Relaxed structures from a DFT study of these cases:
- rutile TiO2 with 2 B for Ti and 1 O vacancy in 8 formula units; lowest arrangement found, stress-free
- anatase TiO2 with 2 B for Ti and 1 O vacancy in 8 formula units; lowest arrangement found, stress-free
- α-PbO2-type TiO2 with 2 B for Ti and 1 O vacancy in 8 formula units; lowest arrangement found, stress-free
- brookite TiO2 with 2 B for Ti and 1 O vacancy in 8 formula units; lowest arrangement found, stress-free

They can include metastable forms, forms that only their symmetry keeps from distorting, and reference structures, such as a clean host or a free molecule. Many lattices were held, and may come from another functional. Learned potentials proposed many of the starting structures, and made any amorphous part.

A crystal, started in the rutile structure (2 B, 15 O and 6 Ti atoms), loosely relaxed in PBEsol with the lattice free:
23
Lattice="4.2942 4.1973 0.0629 6.1095 -6.0201 -0.1595 -5.1517 0.7803 -5.3724" pbc="T T T"
O -1.665 -1.216 -5.423
Ti 4.858 -0.665 -5.447
Ti -0.468 0.235 -4.958
O 1.287 1.051 -4.925
O 5.432 -1.976 -4.305
O 3.878 0.38 -4.31
O -1.505 1.476 -4.268
Ti 3.495 -3.166 -4.211
Ti 2.769 1.754 -3.906
O 0.07 -1.17 -3.683
O 2.378 -4.166 -2.921
O 3.66 -2.232 -2.554
Ti 5.476 -1.473 -2.498
B 0.283 -0.82 -2.354
O 2.144 2.035 -2.245
O -0.273 0.3 -1.855
O 6.441 -2.619 -1.577
O 1.085 -1.639 -1.584
Ti 2.249 -2.976 -1.368
O 4.838 -0.09 -1.348
B 1.491 2.57 -1.054
O 8.508 -2.691 -0.318
O 7.252 -4.505 -0.2

A crystal, started in the rutile structure (2 B, 15 O and 6 Ti atoms), loosely relaxed in PBEsol with the lattice free:
23
Lattice="4.5643 4.6409 0.0702 4.5997 -4.6764 0.0541 -4.6619 0.0073 -5.9163" pbc="T T T"
O -1.481 -1.463 -5.809
O -3.092 1.42 -5.792
O -1.351 3.282 -5.832
O 1.358 1.33 -5.705
O -0.981 0.886 -4.418
Ti 2.282 -2.258 -4.325
O 0.854 -0.94 -4.334
Ti 2.538 1.994 -4.293
O 3.832 0.802 -3.944
Ti -0.172 0.052 -3.08
O 1.303 1.373 -2.915
O 3.077 3.179 -2.942
O 1.239 -3.255 -2.834
O 3.127 -1.685 -2.766
B 4.49 1.021 -2.745
O 3.798 0.951 -1.527
Ti 2.075 2.168 -1.388
O 3.687 -4.052 -1.301
Ti 2.198 -2.22 -1.323
O 0.728 -0.992 -1.318
O 5.562 -1.041 -1.2
B 4.096 4.099 -0.677
Ti 4.67 -0.057 -0.063

A crystal, started in the rutile structure (2 B, 15 O and 6 Ti atoms), loosely relaxed in PBEsol with the lattice free:
23
Lattice="4.7767 4.8053 0.0076 4.5406 -4.5693 0.0022 -4.665 -0.1215 -5.7197" pbc="T T T"
O 1.394 -3.213 -5.617
Ti -0.011 -4.522 -5.511
O -1.454 -1.335 -5.378
Ti 2.429 -2.082 -4.527
O 3.827 1.412 -4.355
O -0.81 0.987 -4.271
B -1.204 -2.083 -4.207
O 0.9 -0.962 -4.234
O 5.116 -0.771 -4.008
O 3.418 3.329 -2.962
O 3.205 -1.466 -2.759
B 4.558 -1.059 -2.794
Ti 0.085 0.117 -2.796
O 1.424 1.351 -2.794
Ti 2.417 2.291 -1.663
O 5.289 -0.975 -1.607
O 3.682 -3.607 -1.365
O 0.961 -0.878 -1.301
O 3.66 1.022 -1.307
Ti 2.394 -2.112 -1.027
O 6.102 1.468 -0.289
O 7.776 -1.073 -0.133
Ti 4.761 0.285 -0.099

A crystal, started in the rutile structure (2 B, 15 O and 6 Ti atoms), loosely relaxed in PBEsol with the lattice free:
23
Lattice="4.6398 4.6423 0.0051 4.6624 -4.6649 0.0063 -4.6585 0.012 -5.8588" pbc="T T T"
O 3.661 0.918 -4.895
Ti 2.635 2.342 -4.597
O 1.02 -0.576 -4.503
O -0.911 1.076 -4.527
Ti 2.305 -2.129 -4.448
Ti -0.073 0.087 -3.066
O 1.11 2.075 -3.071
O 3.33 3.327 -3.104
O 1.501 -2.864 -3.038
O 3.61 -1.418 -2.947
B 4.903 -1.564 -2.552
O 1.173 -0.519 -1.832
Ti 2.178 -1.968 -1.588
O 5.509 -0.856 -1.554
O 3.646 -3.719 -1.469
O 3.69 1.112 -1.481
Ti 2.441 2.393 -1.466
B 8.239 0.259 -0.265
O 7.983 -1.098 -0.192
Ti 4.653 0.328 -0.149
O 5.995 1.769 -0.087
O 6.227 -2.934 -0.024
O 3.259 -1.212 -0.036

A crystal, started in the rutile structure (2 B, 15 O and 6 Ti atoms), loosely relaxed in PBEsol with the lattice free:
23
Lattice="4.6529 4.7153 0.041 4.6471 -4.7095 -0.0052 -4.673 -0.0324 -5.7498" pbc="T T T"
O 1.244 -3.162 -5.734
O -1.387 -1.28 -5.663
O 3.146 -1.413 -5.645
Ti 4.488 -0.056 -5.572
Ti 2.154 -2.42 -4.453
Ti 2.416 2.352 -4.465
O 3.589 1.056 -4.381
O -0.925 1.039 -4.307
O 0.973 -0.936 -4.152
O 0.865 4.021 -4.046
Ti 0.078 0.017 -2.852
O 1.338 1.528 -2.906
O 3.192 3.352 -2.865
B 5.711 -0.138 -2.807
O 1.539 -3.51 -2.703
O 5.557 -0.792 -1.604
Ti 2.326 2.334 -1.586
O 3.507 -3.755 -1.405
O 0.774 -0.655 -1.331
O 3.582 1.041 -1.349
B 6.836 1.233 -1.344
O 6.098 1.461 -0.215
Ti 4.429 0.125 -0.095

A crystal, started in the rutile structure (2 B, 15 O and 6 Ti atoms), relaxed in PBEsol with the lattice free:
23
Lattice="4.6482 4.5728 0.0302 4.7014 -4.6259 0.0372 -4.7182 0.031 -5.8775" pbc="T T T"
O -1.359 -1.442 -5.802
O -3.11 1.488 -5.788
O 1.444 1.406 -5.736
O -0.863 0.98 -4.42
Ti 2.336 -2.307 -4.332
O 0.93 -0.888 -4.349
Ti 2.741 2.05 -4.319
O 3.861 0.693 -3.96
Ti -0.031 0.134 -3.086
O 1.437 1.425 -2.957
O 3.225 3.198 -2.955
O 1.68 -3.128 -2.853
O 3.29 -1.263 -2.773
B 3.667 0.049 -2.751
O 3.722 0.753 -1.544
Ti 2.199 2.271 -1.422
O 3.886 -3.942 -1.329
Ti 2.187 -2.268 -1.345
O 0.798 -0.959 -1.343
O 5.712 -0.973 -1.275
B 4.234 4.062 -0.756
Ti 4.766 -0.071 -0.097
O 3.415 3.22 -0.058

A crystal, started in the rutile structure (2 B, 15 O and 6 Ti atoms), relaxed in r2SCAN+rVV10 with the lattice free:
23
Lattice="4.6292 4.559 0.032 4.6635 -4.5929 0.0343 -4.6886 0.0184 -5.8985" pbc="T T T"
O -1.351 -1.436 -5.82
O 1.427 1.41 -5.757
O -3.097 1.463 -5.809
O 0.934 -0.877 -4.367
O -0.857 0.97 -4.434
Ti 2.314 -2.303 -4.347
Ti 2.716 2.048 -4.33
O 3.834 0.685 -3.978
Ti -0.03 0.125 -3.089
O 1.418 1.431 -2.962
O 3.213 3.194 -2.969
O 1.649 -3.118 -2.865
O 3.287 -1.266 -2.785
B 3.658 0.043 -2.769
O 3.7 0.753 -1.569
Ti 2.189 -2.278 -1.357
O 0.798 -0.937 -1.358
Ti 2.189 2.26 -1.417
O 3.837 -3.904 -1.325
O 5.684 -0.939 -1.287
B 4.224 4.059 -0.748
Ti 4.73 -0.059 -0.096
O 3.415 3.209 -0.059

A crystal, started in the rutile structure (2 B, 15 O and 6 Ti atoms), relaxed in LDA with the lattice free:
23
Lattice="4.591 4.5182 0.0315 4.6209 -4.5475 0.0331 -4.6472 0.0156 -5.8417" pbc="T T T"
O -1.337 -1.416 -5.767
O -3.076 1.441 -5.759
O 1.422 1.394 -5.687
O -0.849 0.96 -4.394
Ti 2.296 -2.281 -4.317
O 0.921 -0.878 -4.325
Ti 2.701 2.031 -4.296
O 3.822 0.685 -3.946
Ti -0.025 0.113 -3.056
O 1.415 1.407 -2.943
O 3.188 3.169 -2.93
O 1.634 -3.099 -2.841
O 3.249 -1.254 -2.759
B 3.632 0.048 -2.742
O 3.667 0.758 -1.546
Ti 2.184 -2.27 -1.35
Ti 2.17 2.24 -1.414
O 3.792 -3.85 -1.309
O 0.785 -0.936 -1.345
O 5.627 -0.926 -1.28
B 4.184 4.029 -0.735
Ti 4.686 -0.039 -0.091
O 3.37 3.183 -0.046

A crystal, started in the columbite structure (2 B, 15 O and 6 Ti atoms), loosely relaxed in PBEsol with the lattice free:
23
Lattice="0.0718 0.0012 4.8979 4.7138 5.3935 0.0684 -4.6565 5.3462 -0.0654" pbc="T T T"
O 3.604 4.745 0.395
O -1.386 7.073 0.412
O -1.249 2.348 0.536
O -1.034 4.716 0.591
Ti 2.419 3.576 1.236
B -1.164 5.99 1.226
Ti 0.055 0.714 1.287
B -1.17 3.503 1.32
O -3.7 4.731 1.93
O 1.28 2.037 2.05
O 1.239 4.695 2.032
O -1.078 6.033 2.602
O -1.141 3.411 2.671
O 3.615 6.137 2.845
O -1.233 8.653 2.769
Ti 0.359 4.759 3.58
Ti -2.445 7.163 3.575
Ti 0.055 9.792 3.575
Ti 2.594 7.372 3.917
O 1.297 8.606 4.097
O 1.302 6.086 4.266
O -3.636 6 4.359
O 1.378 3.365 4.48

A crystal, started in the columbite structure (2 B, 15 O and 6 Ti atoms), loosely relaxed in PBEsol with the lattice free:
23
Lattice="0.06 -0.0054 4.858 4.5606 5.4579 0.0494 -4.617 5.5044 -0.0618" pbc="T T T"
B -0.494 0.773 0.237
O 3.575 4.942 0.402
O -1.247 7.592 0.427
O -1.019 4.791 0.466
O -1.085 1.897 0.646
Ti 2.313 3.706 1.347
Ti -0.186 6.383 1.295
Ti -1.997 3.371 1.362
O 1.428 2.248 2.149
O -3.306 4.627 2.053
O 1.108 4.9 2.074
O 1.198 7.465 2.369
O -1.022 3.396 2.863
O -1.097 6.151 2.888
O -1.17 9.016 2.854
Ti -2.396 7.401 3.606
Ti 0.314 9.839 3.559
Ti 0.101 4.529 3.702
B 1.233 7.368 3.748
O -3.874 6.226 4.233
O 1.031 6.223 4.454
O 1.343 8.562 4.492
O 1.355 3.441 4.56

A crystal, started in the columbite structure (2 B, 15 O and 6 Ti atoms), loosely relaxed in PBEsol with the lattice free:
23
Lattice="-0.1703 -0.3841 5.1078 4.7498 5.9809 -0.5881 -4.7317 5.9648 -0.2699" pbc="T T T"
B 1.549 8.72 -0.569
O -2.184 8.948 -0.451
O -1.216 6.302 -0.393
O 3.798 5.473 0.004
O 0.906 8.147 0.502
Ti 2.468 4.485 0.794
Ti 0.074 6.572 0.852
Ti 0.282 0.796 1.631
O 0.923 5.149 1.88
O 3.51 7.16 2.056
O 3.422 4.218 2.348
O 1.338 2.072 2.409
O -3.635 5.537 2.43
O -0.992 6.622 2.423
Ti -0.079 10.785 3.231
O -1.121 3.462 3.265
Ti -0.261 5.031 3.345
B -1.514 2.179 3.523
Ti -2.606 7.137 3.535
O 0.822 9.366 3.834
O 2.578 7.826 4.113
O 0.977 5.109 4.653
O -4.035 6.496 4.657

A crystal, started in the columbite structure (2 B, 15 O and 6 Ti atoms), loosely relaxed in PBEsol with the lattice free:
23
Lattice="0.4867 -0.1437 5.0475 4.8163 5.2611 0.29 -4.9472 5.3724 -0.6079" pbc="T T T"
B -0.605 6.057 -0.127
O -1.512 7.092 -0.112
O -0.972 4.734 0.061
B -4.411 5.149 0.057
O -0.784 9.74 0.06
O -2.218 2.552 0.433
O -3.743 4.95 1.236
Ti 2.589 3.389 1.48
Ti -1.939 3.951 1.699
O 1.661 4.717 2.274
O -1.033 8.434 2.43
O -1.339 5.614 2.452
O 1.591 2.295 2.651
O -0.754 3.107 2.867
Ti -0.023 9.787 3.101
Ti -2.126 6.948 3.288
O 1.629 8.513 3.27
O 3.793 5.781 3.601
Ti 0.809 3.902 3.664
O -3.494 5.76 4.058
Ti 2.691 7.172 4.139
O 1.162 5.994 4.445
O 1.987 3.21 4.969

A crystal, started in the columbite structure (2 B, 15 O and 6 Ti atoms), loosely relaxed in PBEsol with the lattice free:
23
Lattice="0.0225 -0.0802 4.9024 4.7028 5.4239 -0.069 -4.8038 5.5065 -0.1103" pbc="T T T"
O -1.382 4.718 0.081
O -1.254 2.144 0.289
O 3.686 4.797 0.295
B 1.189 6.266 1.032
Ti -0.078 0.986 1.095
Ti -2.505 3.738 1.112
Ti 2.377 3.807 1.285
O 1.15 5.07 1.702
O 1.363 7.426 1.786
O -3.739 4.854 1.918
O 1.185 2.147 1.974
O -1.297 8.72 2.562
O 3.604 6.059 2.681
O -1.493 3.525 2.84
O -1.292 5.902 2.999
Ti -2.61 7.143 3.301
Ti 2.381 7.177 3.519
Ti -0.072 9.862 3.479
B -1.323 4.683 3.61
O -3.814 6.058 4.305
O 1.121 8.747 4.316
O 1.26 6.189 4.565
O 2.035 2.876 4.679

A crystal, started in the columbite structure (2 B, 15 O and 6 Ti atoms), relaxed in PBEsol with the lattice free:
23
Lattice="0.1874 -0.0524 4.8552 4.5389 5.5369 0.1132 -4.5137 5.5199 -0.2309" pbc="T T T"
B -0.045 9.138 0.13
O -1.076 2.201 0.286
O -0.933 5.023 0.39
O -0.795 8.022 0.475
O 3.72 4.76 0.559
Ti 0.194 0.923 0.848
Ti 2.079 3.584 1.099
Ti -2.097 3.762 1.235
Ti 0.241 6.533 1.294
O -3.09 5.226 1.85
O 1.492 2.025 2
O 1.212 4.983 2.02
O 1.364 7.788 2.117
O -1.051 6.303 2.685
B -2.539 6.35 2.665
O 3.619 6.384 2.669
O -1.056 3.556 2.795
Ti 2.618 7.374 3.627
Ti 0.152 4.744 3.675
O -3.12 6.373 3.984
O 1.429 3.582 4.437
O 1.244 6.262 4.429
O 1.448 9.037 4.659

A crystal, started in the columbite structure (2 B, 15 O and 6 Ti atoms), loosely relaxed in r2SCAN+rVV10 with the lattice free:
23
Lattice="0.1842 -0.0525 4.8494 4.5375 5.5283 0.1099 -4.5085 5.5084 -0.228" pbc="T T T"
B -0.044 9.127 0.103
O -1.076 2.196 0.29
O -0.939 5.02 0.385
O -0.792 8.012 0.45
O 3.719 4.757 0.535
Ti 0.196 0.923 0.858
Ti 2.081 3.584 1.095
Ti -2.095 3.764 1.233
Ti 0.233 6.534 1.288
O -3.089 5.215 1.865
O 1.486 2.031 2.003
O 1.208 4.979 2.016
O 1.354 7.78 2.117
B -2.533 6.336 2.685
O -1.05 6.294 2.692
O 3.613 6.345 2.674
O -1.048 3.538 2.788
Ti 2.618 7.351 3.619
Ti 0.155 4.727 3.667
O -3.106 6.362 3.995
O 1.429 3.566 4.426
O 1.252 6.243 4.43
O 1.444 9.024 4.646

A crystal, started in the columbite structure (2 B, 15 O and 6 Ti atoms), loosely relaxed in LDA with the lattice free:
23
Lattice="0.1781 -0.0515 4.8118 4.499 5.4843 0.1054 -4.4711 5.4653 -0.2214" pbc="T T T"
B -0.046 9.047 0.108
O -1.068 2.193 0.291
O -0.925 4.988 0.393
O 3.683 4.715 0.546
O -0.789 7.936 0.455
Ti 0.191 0.91 0.858
Ti 2.064 3.549 1.089
Ti -2.078 3.717 1.218
Ti 0.231 6.464 1.277
O -3.066 5.175 1.84
O 1.483 2.01 1.994
O 1.205 4.941 2.003
O 1.349 7.719 2.093
O 3.588 6.32 2.636
O -1.04 6.235 2.676
B -2.519 6.288 2.658
O -1.048 3.52 2.771
Ti 0.144 4.704 3.636
Ti 2.586 7.309 3.595
O -3.096 6.306 3.964
O 1.399 3.539 4.397
O 1.236 6.202 4.388
O 1.43 8.948 4.595

A crystal, started in the brookite structure (2 B, 15 O and 6 Ti atoms), loosely relaxed in PBEsol with the lattice free:
23
Lattice="0.0963 0.1155 5.1862 0.0638 5.3749 0.123 -8.8281 -0.1076 -0.1729" pbc="T T T"
O -6.859 1.958 0.095
O -6.384 4.602 0.138
O -4.286 3.354 0.844
B -2.981 2.913 0.999
O -0.004 0.688 1.054
O -4.35 0.677 1.324
Ti -7.619 2.07 1.772
O 0.004 3.701 1.776
Ti -5.522 4.687 1.805
B -0.524 4.982 1.775
O -2.48 2.439 2.21
O -1.709 5.045 2.506
O -6.786 0.479 2.621
O -6.357 3.123 2.701
Ti -3.411 0.676 2.783
O -4.322 4.483 3.398
O 0.015 1.857 3.558
Ti -1.129 3.287 3.553
O -4.301 1.707 4.007
Ti -7.724 0.368 4.348
O 0.074 4.518 4.286
Ti -5.318 3.095 4.386
O -2.086 3.065 5.069

A crystal, started in the brookite structure (2 B, 15 O and 6 Ti atoms), loosely relaxed in PBEsol with the lattice free:
23
Lattice="0.0732 0.0597 5.1867 0.0766 5.3419 0.0638 -9.0173 -0.1287 -0.131" pbc="T T T"
O -7.043 1.94 0.089
O -6.493 4.56 0.11
O -4.367 3.292 0.822
O -8.906 0.469 0.915
B -0.027 4.601 0.856
B -3.061 2.841 0.961
O -4.413 0.598 1.357
Ti -5.545 4.601 1.725
Ti -7.821 1.948 1.822
O -0.08 3.6 1.784
O -2.573 2.419 2.207
O -6.926 0.417 2.664
O -6.526 3.05 2.651
Ti -3.517 0.713 2.893
O -1.94 5.007 3.108
O -4.513 4.415 3.39
O 0.066 1.853 3.546
Ti -1.283 3.399 3.518
O -4.503 1.652 4.064
Ti -7.799 0.562 4.323
Ti -5.486 3.127 4.306
O 0.062 4.426 4.669
O -2.177 2.905 5.037

A crystal, started in the brookite structure (2 B, 15 O and 6 Ti atoms), loosely relaxed in PBEsol with the lattice free:
23
Lattice="-0.4745 0.0664 5.1647 -0.3094 5.3745 0.0713 -9.3672 0.5187 0.8491" pbc="T T T"
O -5.196 3.56 0.516
Ti -3.459 2.258 0.667
Ti -1.311 5.129 1.1
O -7.457 5.13 1.158
O -4.644 0.855 1.619
Ti -5.911 4.624 1.84
O -9.331 1.744 2.207
O -2.855 2.474 2.469
O -2.503 5.227 2.585
O -9.744 4.4 2.933
Ti -3.624 0.841 3.297
O -6.835 3.498 3.332
Ti -8.639 2.739 3.495
Ti -1.689 3.608 3.591
O -4.902 4.585 3.568
O -0.505 2.356 4
O -4.888 2.177 4.11
B -5.625 3.441 4.175
O -7.878 1.323 4.454
O -0.713 5.004 4.598
O -2.925 0.959 5.088
O -2.771 3.679 5.218
B -8.731 5.851 5.409

A crystal, started in the brookite structure (2 B, 15 O and 6 Ti atoms), loosely relaxed in PBEsol with the lattice free:
23
Lattice="0.0469 -0.0668 4.9715 -0.0559 5.4206 -0.0707 -9.1604 0.0942 -0.0833" pbc="T T T"
O -7.075 2.271 0.118
O -6.8 5.06 0.245
B -2.375 2.086 0.613
Ti -1.274 5.016 0.706
O -9.112 1 0.857
B -6.206 0.131 1.516
O -0.122 3.623 1.567
O -4.872 0.23 1.72
Ti -7.95 2.447 1.75
O -2.442 2.109 1.996
O -2.202 4.819 2.323
O -7.08 0.7 2.48
O -6.646 3.452 2.593
Ti -3.708 0.472 3.139
Ti -1.254 3.228 3.081
O -9.084 2.03 3.333
O -4.605 1.926 3.863
O -4.421 4.575 4.015
O -0.159 4.617 4.026
Ti -5.717 3.283 4.119
Ti -7.984 0.605 4.219
O -2.395 0.812 4.903
O -2.095 3.186 4.865

A crystal, started in the brookite structure (2 B, 15 O and 6 Ti atoms), loosely relaxed in PBEsol with the lattice free:
23
Lattice="-0.1289 -0.0862 5.2463 -0.446 5.2552 -0.0913 -9.1902 0.7523 0.2304" pbc="T T T"
O -2.214 3.749 0.148
O -7.096 5.244 0.234
O -7.36 2.573 0.267
B -0.827 4.157 0.413
O -0.061 0.294 0.761
Ti -3.706 2.823 0.97
O -5.021 4.07 1.047
O -9.401 3.935 1.524
O -4.69 1.43 1.684
Ti -6.232 5.343 1.949
Ti -8.426 2.527 1.973
O -2.708 2.903 2.553
O -7.256 1.012 2.917
O -7.054 3.642 2.918
O -0.284 1.326 3.359
O -5.21 5.197 3.734
Ti -1.713 2.459 3.892
B -4.256 1.125 4.283
O -4.973 2.299 4.418
Ti -8.134 0.946 4.55
O -9.589 4.604 4.474
Ti -6.298 3.686 4.602
O -2.965 1.275 4.792

A crystal, started in the brookite structure (2 B, 15 O and 6 Ti atoms), loosely relaxed in PBEsol with the lattice free:
23
Lattice="0.3845 0.0842 5.2479 -0.0259 5.2332 0.0905 -9.0997 0.0448 -0.6862" pbc="T T T"
O -6.593 2.843 -0.398
O -8.968 1.074 0.106
Ti -1.006 4.939 0.643
Ti -3.257 2.131 0.664
O -4.575 3.647 0.694
Ti -7.728 2.345 0.874
O 0.062 3.628 1.567
O -4.319 0.925 1.766
O -7.083 0.589 1.955
Ti -5.592 4.554 2.08
O -6.664 3.204 2.181
O -2.298 2.219 2.352
O -1.956 4.82 2.445
B -8.263 0.619 2.682
Ti -0.957 3.309 3.245
Ti -3.182 0.729 3.262
O 0.205 1.798 3.358
O -4.632 4.397 3.671
O 0.253 4.721 4.088
O -4.07 2.082 4.33
B -4.838 3.287 4.664
O -2.146 0.711 4.974
O -1.598 3.341 4.996

A crystal, started in the brookite structure (2 B, 15 O and 6 Ti atoms), relaxed in PBEsol with the lattice free:
23
Lattice="-0.0646 -0.0199 5.1782 -0.584 5.1743 -0.0205 -9.353 0.9863 0.1156" pbc="T T T"
O -2.242 3.462 0.02
O -7.502 2.693 0.271
O -7.244 5.347 0.261
B -0.909 3.822 0.521
O -0.033 0.08 0.846
Ti -3.839 3.111 1.044
O -5.141 4.329 0.993
O -0.495 2.927 1.609
Ti -8.584 2.505 1.917
Ti -6.506 5.373 1.947
O -4.653 1.729 2.096
O -2.847 3.628 2.457
O -7.336 1.184 2.818
O -7.178 3.768 2.826
Ti -1.647 2.669 3.424
B -4.25 1.459 3.545
O -9.51 2.185 3.528
O -2.837 1.365 3.7
O -5.429 5.293 3.668
Ti -8.212 1.153 4.48
O -4.854 2.469 4.464
Ti -6.265 3.847 4.49
O -9.572 4.603 4.538

A crystal, started in the brookite structure (2 B, 15 O and 6 Ti atoms), loosely relaxed in r2SCAN+rVV10 with the lattice free:
23
Lattice="-0.0643 -0.0199 5.1766 -0.5804 5.1603 -0.0205 -9.3512 0.9773 0.115" pbc="T T T"
O -2.242 3.458 0.028
O -7.494 2.675 0.264
O -7.24 5.322 0.254
B -0.912 3.819 0.526
O -0.04 0.089 0.833
O -5.132 4.325 0.978
Ti -3.829 3.109 1.054
O -0.496 2.933 1.614
Ti -8.58 2.506 1.92
Ti -6.497 5.365 1.942
O -4.651 1.73 2.098
O -2.85 3.639 2.475
O -7.333 1.177 2.812
O -7.178 3.756 2.816
Ti -1.653 2.663 3.427
O -9.511 2.162 3.516
B -4.241 1.438 3.551
O -2.834 1.346 3.7
O -5.417 5.262 3.651
Ti -8.211 1.132 4.48
O -4.85 2.444 4.469
Ti -6.259 3.819 4.487
O -9.57 4.573 4.54

A crystal, started in the brookite structure (2 B, 15 O and 6 Ti atoms), loosely relaxed in LDA with the lattice free:
23
Lattice="-0.0645 -0.022 5.1348 -0.5751 5.1251 -0.0225 -9.2764 0.9695 0.115" pbc="T T T"
O -2.22 3.426 0.017
O -7.18 5.303 0.245
O -7.445 2.673 0.267
B -0.9 3.79 0.522
O -0.032 0.085 0.838
Ti -3.803 3.077 1.032
O -5.103 4.285 0.978
O -0.493 2.91 1.609
Ti -8.506 2.484 1.904
Ti -6.447 5.32 1.925
O -4.615 1.708 2.078
O -2.824 3.592 2.437
O -7.278 1.167 2.79
O -7.122 3.722 2.793
Ti -1.621 2.636 3.396
B -4.212 1.432 3.515
O -9.437 2.157 3.502
O -5.38 5.229 3.631
O -2.81 1.341 3.667
Ti -8.146 1.129 4.445
O -4.815 2.433 4.427
Ti -6.213 3.795 4.451
O -9.483 4.54 4.507
